Relaxed structures from a DFT study of Sn on Ge's site at the I3 (T2) stacking fault on (0001) in Ge (P63/mmc)

They can include metastable forms, forms that only their symmetry keeps from distorting, and reference structures, such as a clean host or a free molecule. Many lattices were held, and may come from another functional. Learned potentials proposed many of the starting structures, and made any amorphous part.

A periodic cell with the fault and a point defect at one site (191 Ge and 1 Sn atoms), relaxed in r2SCAN:
192
Lattice="11.9986 -6.9274 0 0 13.8548 0 0 0 26.3789" pbc="T T T"
Ge 6.003 -3.466 0.019
Ge 10.002 -3.464 0.018
Ge 8.004 0 0.02
Ge 5.998 3.463 0.018
Ge 9.997 3.462 0.02
Ge 0 6.932 0.019
Ge 4.002 6.931 0.02
Ge 7.996 6.927 0.02
Ge 2.001 10.394 0.018
Ge 4.109 -0.062 2.449
Ge 2.001 3.59 2.449
Ge 11.891 6.866 2.45
Ge 10.005 -3.466 2.491
Ge 8.024 -0.005 2.492
Ge 11.993 0.024 2.492
Ge 9.982 3.447 2.492
Ge 5.994 3.46 2.491
Ge 7.976 6.921 2.492
Ge 4.007 6.951 2.492
Ge 2 10.398 2.491
Ge 6.017 10.374 2.492
Ge 8.004 -2.312 3.322
Ge 11.985 -2.275 3.322
Ge 6.035 1.148 3.323
Sn 2 1.155 3.33
Ge 9.999 1.155 3.328
Ge 7.992 4.615 3.322
Ge 11.975 4.59 3.323
Ge 4.012 4.652 3.323
Ge 2 8.088 3.322
Ge 5.999 8.082 3.328
Ge 9.962 8.077 3.323
Ge 4.022 11.517 3.322
Ge 4 -2.308 5.797
Ge 7.999 -2.309 5.795
Ge 5.998 1.152 5.797
Ge 9.998 1.155 5.798
Ge 0.001 4.619 5.797
Ge 3.997 4.619 5.797
Ge 7.998 4.618 5.795
Ge 11.996 4.619 5.797
Ge 2 8.083 5.795
Ge 5.999 8.082 5.798
Ge 9.998 8.08 5.798
Ge 1.998 1.154 5.929
Ge 6 -3.463 6.629
Ge 10 -3.463 6.627
Ge 7.999 0 6.629
Ge 5.999 3.464 6.627
Ge 9.998 3.464 6.63
Ge 0 6.928 6.629
Ge 4 6.928 6.63
Ge 7.999 6.927 6.63
Ge 2 10.392 6.627
Ge 4.015 -0.009 6.662
Ge 2 3.483 6.662
Ge 11.982 6.918 6.663
Ge 6 -3.464 9.103
Ge 10 -3.464 9.103
Ge 4.011 -0.007 9.128
Ge 7.999 -0.001 9.104
Ge 1.999 3.478 9.128
Ge 5.997 3.463 9.103
Ge 9.997 3.463 9.104
Ge 0 6.929 9.103
Ge 3.999 6.929 9.104
Ge 7.997 6.927 9.104
Ge 11.986 6.921 9.128
Ge 1.999 10.393 9.102
Ge 7.999 -2.31 9.93
Ge 11.992 -2.304 9.94
Ge 1.998 1.155 9.929
Ge 6.005 1.157 9.94
Ge 9.997 1.154 9.93
Ge 4.004 4.623 9.94
Ge 7.996 4.618 9.93
Ge 11.996 4.611 9.94
Ge 1.998 8.083 9.93
Ge 5.998 8.082 9.931
Ge 9.991 8.084 9.94
Ge 3.999 11.538 9.94
Ge 9.996 -5.77 12.39
Ge 7.999 -2.308 12.383
Ge 11.995 -2.307 12.389
Ge 2 1.155 12.382
Ge 6.003 1.158 12.389
Ge 9.999 1.155 12.383
Ge 4.004 4.621 12.389
Ge 7.999 4.619 12.383
Ge 2 8.083 12.383
Ge 5.999 8.083 12.383
Ge 0 11.542 12.39
Ge 3.999 11.542 12.389
Ge 7.996 -4.616 13.214
Ge 1.999 -1.154 13.211
Ge 5.999 -1.154 13.209
Ge 9.996 -1.153 13.213
Ge 0 2.31 13.211
Ge 3.999 2.31 13.211
Ge 8.001 2.311 13.214
Ge 1.999 5.773 13.209
Ge 6.001 5.775 13.214
Ge 9.998 5.773 13.21
Ge -0.001 9.234 13.214
Ge 3.999 9.234 13.214
Ge 7.998 -4.617 15.689
Ge 2 -1.154 15.687
Ge 5.999 -1.154 15.685
Ge 9.998 -1.154 15.689
Ge 0 2.31 15.687
Ge 3.999 2.309 15.687
Ge 8 2.31 15.689
Ge 2 5.773 15.685
Ge 6 5.774 15.689
Ge 9.998 5.773 15.686
Ge 0 9.236 15.689
Ge 3.999 9.236 15.689
Ge 10 -5.772 16.513
Ge 4.001 -2.308 16.513
Ge 7.999 -2.308 16.513
Ge 2 1.155 16.515
Ge 6 1.155 16.513
Ge 10 1.155 16.514
Ge 0.001 4.619 16.513
Ge 4 4.619 16.513
Ge 8 4.62 16.513
Ge 2 8.082 16.513
Ge 6 8.083 16.514
Ge 0 11.547 16.513
Ge 9.999 -5.774 18.965
Ge 3.999 -2.308 18.965
Ge 7.998 -2.309 18.963
Ge 1.999 1.154 18.966
Ge 5.998 1.154 18.965
Ge 9.998 1.155 18.964
Ge 0 4.618 18.965
Ge 3.998 4.618 18.965
Ge 7.999 4.618 18.963
Ge 11.997 4.619 18.965
Ge 1.999 8.081 18.963
Ge 5.998 8.082 18.965
Ge 6 -3.463 19.79
Ge 9.998 -3.463 19.787
Ge 0.001 0.001 19.795
Ge 3.999 0.001 19.794
Ge 8 0 19.789
Ge 2 3.463 19.794
Ge 6 3.465 19.787
Ge 9.998 3.464 19.789
Ge 0 6.929 19.79
Ge 3.999 6.929 19.789
Ge 7.999 6.927 19.79
Ge 2 10.391 19.787
Ge 6.003 -3.464 22.262
Ge 9.998 -3.461 22.258
Ge 0.002 0.001 22.27
Ge 4 0.001 22.269
Ge 8.003 -0.001 22.261
Ge 2.001 3.464 22.269
Ge 6.003 3.466 22.259
Ge 9.998 3.464 22.261
Ge 0.001 6.931 22.262
Ge 4.001 6.931 22.261
Ge 7.998 6.927 22.261
Ge 2.001 10.389 22.258
Ge 9.994 -5.77 23.087
Ge 7.999 -2.309 23.095
Ge 11.995 -2.306 23.087
Ge 2 1.155 23.11
Ge 6.004 1.157 23.087
Ge 9.999 1.155 23.094
Ge 4.004 4.621 23.087
Ge 8 4.619 23.096
Ge 2 8.082 23.095
Ge 5.999 8.082 23.094
Ge 0 11.541 23.087
Ge 4 11.541 23.087
Ge 8.001 -2.309 25.567
Ge 11.991 -2.301 25.555
Ge 1.999 1.154 25.588
Ge 6.01 1.157 25.555
Ge 9.999 1.155 25.564
Ge 4.007 4.626 25.555
Ge 7.998 4.618 25.568
Ge 11.996 4.608 25.555
Ge 2 8.084 25.567
Ge 5.999 8.082 25.564
Ge 9.988 8.085 25.555
Ge 4.003 11.535 25.555
Ge 4.021 -0.011 26.372
Ge 2.001 3.488 26.373
Ge 11.979 6.916 26.373

A periodic cell with the fault and a point defect at one site (191 Ge and 1 Sn atoms), relaxed in r2SCAN:
192
Lattice="11.9986 -6.9274 0 0 13.8548 0 0 0 26.3789" pbc="T T T"
Ge 5.994 -3.46 0.02
Ge 9.976 -3.435 0.02
Sn 0 0 0.028
Ge 4.037 0.007 0.02
Ge 8 0 0.025
Ge 9.987 3.429 0.02
Ge 2.024 3.492 0.02
Ge 6.006 3.468 0.02
Ge 0 6.921 0.02
Ge 4 6.928 0.025
Ge 7.963 6.934 0.02
Ge 2.014 10.357 0.02
Ge 6 -3.463 2.493
Ge 9.998 -3.465 2.495
Ge 4 0.003 2.495
Ge 8 0.001 2.496
Ge 2.002 3.463 2.495
Ge 6.001 3.465 2.493
Ge 10.001 3.464 2.495
Ge 0.001 6.927 2.493
Ge 4 6.928 2.496
Ge 8 6.93 2.495
Ge 1.999 10.391 2.495
Ge 0.001 0 2.627
Ge 3.999 -2.309 3.324
Ge 7.999 -2.309 3.327
Ge 5.999 1.155 3.327
Ge 9.999 1.155 3.327
Ge 0 4.618 3.325
Ge 3.999 4.618 3.327
Ge 8 4.619 3.325
Ge 1.999 8.082 3.327
Ge 5.999 8.082 3.327
Ge 9.983 -5.764 3.359
Ge 2.016 1.164 3.36
Ge 0 11.527 3.36
Ge 9.987 -5.765 5.822
Ge 3.998 -2.307 5.798
Ge 7.998 -2.308 5.799
Ge 2.012 1.162 5.823
Ge 6 1.156 5.799
Ge 9.999 1.154 5.799
Ge 0 4.617 5.798
Ge 4.001 4.62 5.799
Ge 8.001 4.62 5.798
Ge 1.999 8.081 5.799
Ge 5.998 8.084 5.799
Ge 0 11.532 5.822
Ge 5.999 -3.462 6.629
Ge 9.998 -3.455 6.639
Ge 0.001 0.001 6.628
Ge 4.007 -0.001 6.639
Ge 8 0.001 6.629
Ge 2.002 3.472 6.64
Ge 6.002 3.466 6.629
Ge 9.994 3.46 6.64
Ge 0.001 6.927 6.629
Ge 4 6.929 6.629
Ge 7.993 6.927 6.639
Ge 2.006 10.387 6.639
Ge 5.999 -3.462 9.103
Ge 9.999 -3.459 9.11
Ge 0 0.001 9.102
Ge 4.002 0 9.11
Ge 7.999 0.001 9.103
Ge 1.999 3.468 9.11
Ge 5.999 3.465 9.103
Ge 9.996 3.463 9.11
Ge 0 6.928 9.103
Ge 3.999 6.929 9.103
Ge 7.996 6.927 9.11
Ge 2.002 10.391 9.11
Ge 9.998 -5.772 9.93
Ge 4 -2.309 9.935
Ge 7.996 -2.307 9.932
Ge 1.999 1.155 9.93
Ge 6 1.156 9.932
Ge 9.998 1.153 9.932
Ge -0.001 4.621 9.935
Ge 4 4.62 9.932
Ge 7.996 4.618 9.935
Ge 1.999 8.081 9.932
Ge 5.997 8.084 9.932
Ge -0.001 11.546 9.93
Ge 9.999 -5.771 12.381
Ge 4 -2.308 12.385
Ge 7.998 -2.307 12.383
Ge 2 1.156 12.382
Ge 6 1.157 12.383
Ge 9.999 1.155 12.383
Ge 0 4.62 12.385
Ge 4.001 4.62 12.383
Ge 7.999 4.62 12.385
Ge 1.999 8.083 12.383
Ge 5.999 8.084 12.383
Ge 0 11.547 12.382
Ge 7.999 -4.617 13.209
Ge 1.999 -1.153 13.209
Ge 5.999 -1.153 13.209
Ge 9.997 -1.154 13.209
Ge -0.001 2.31 13.209
Ge 3.998 2.31 13.209
Ge 7.999 2.31 13.209
Ge 2 5.774 13.209
Ge 5.999 5.775 13.209
Ge 9.998 5.774 13.209
Ge -0.001 9.238 13.209
Ge 3.998 9.237 13.209
Ge 7.999 -4.618 15.685
Ge 1.998 -1.153 15.686
Ge 5.998 -1.153 15.683
Ge 9.997 -1.154 15.683
Ge -0.001 2.309 15.686
Ge 3.998 2.309 15.686
Ge 7.999 2.309 15.683
Ge 2 5.773 15.683
Ge 5.998 5.775 15.683
Ge 9.999 5.774 15.685
Ge -0.001 9.238 15.686
Ge 3.998 9.237 15.683
Ge 10 -5.772 16.515
Ge 4 -2.308 16.508
Ge 7.998 -2.308 16.509
Ge 1.999 1.155 16.515
Ge 6 1.157 16.509
Ge 9.999 1.154 16.509
Ge 0 4.62 16.508
Ge 4.001 4.62 16.509
Ge 7.998 4.619 16.507
Ge 1.999 8.082 16.509
Ge 5.998 8.084 16.509
Ge 0 11.548 16.515
Ge 9.998 -5.774 18.968
Ge 4.001 -2.311 18.957
Ge 7.995 -2.308 18.96
Ge 11.997 -2.306 18.958
Ge 1.998 1.154 18.968
Ge 6 1.156 18.96
Ge 9.997 1.152 18.96
Ge 4 4.619 18.96
Ge 7.995 4.617 18.957
Ge 11.997 4.619 18.968
Ge 1.998 8.079 18.96
Ge 5.996 8.083 18.96
Ge 5.999 -3.463 19.79
Ge 9.998 -3.458 19.781
Ge -0.001 0 19.804
Ge 4.004 -0.002 19.782
Ge 7.998 0 19.788
Ge 2 3.469 19.782
Ge 5.999 3.464 19.79
Ge 9.994 3.461 19.782
Ge -0.001 6.928 19.79
Ge 3.999 6.928 19.788
Ge 7.994 6.926 19.781
Ge 2.003 10.388 19.782
Ge 5.999 -3.463 22.264
Ge 9.996 -3.453 22.252
Ge 0.001 0 22.285
Ge 4.011 -0.002 22.252
Ge 7.999 0 22.261
Ge 2.003 3.474 22.252
Ge 6.001 3.465 22.265
Ge 9.992 3.457 22.252
Ge 0 6.926 22.265
Ge 4 6.928 22.261
Ge 7.989 6.925 22.251
Ge 2.008 10.384 22.252
Ge 9.978 -5.761 23.07
Ge 3.997 -2.308 23.094
Ge 7.996 -2.306 23.096
Ge 2.02 1.166 23.07
Ge 6.003 1.156 23.096
Ge 9.997 1.151 23.096
Ge -0.001 4.616 23.094
Ge 4.002 4.621 23.096
Ge 8 4.619 23.094
Ge 2 8.078 23.096
Ge 5.995 8.083 23.095
Ge 0 11.522 23.07
Ge 9.891 -5.711 25.526
Ge 2.108 1.217 25.526
Ge 0 11.42 25.526
Ge 3.994 -2.306 25.567
Ge 7.982 -2.292 25.568
Ge 9.992 1.131 25.568
Ge 6.023 1.161 25.569
Ge 0 4.612 25.568
Ge 4.017 4.636 25.569
Ge 8.005 4.622 25.567
Ge 2.006 8.058 25.569
Ge 5.975 8.088 25.568
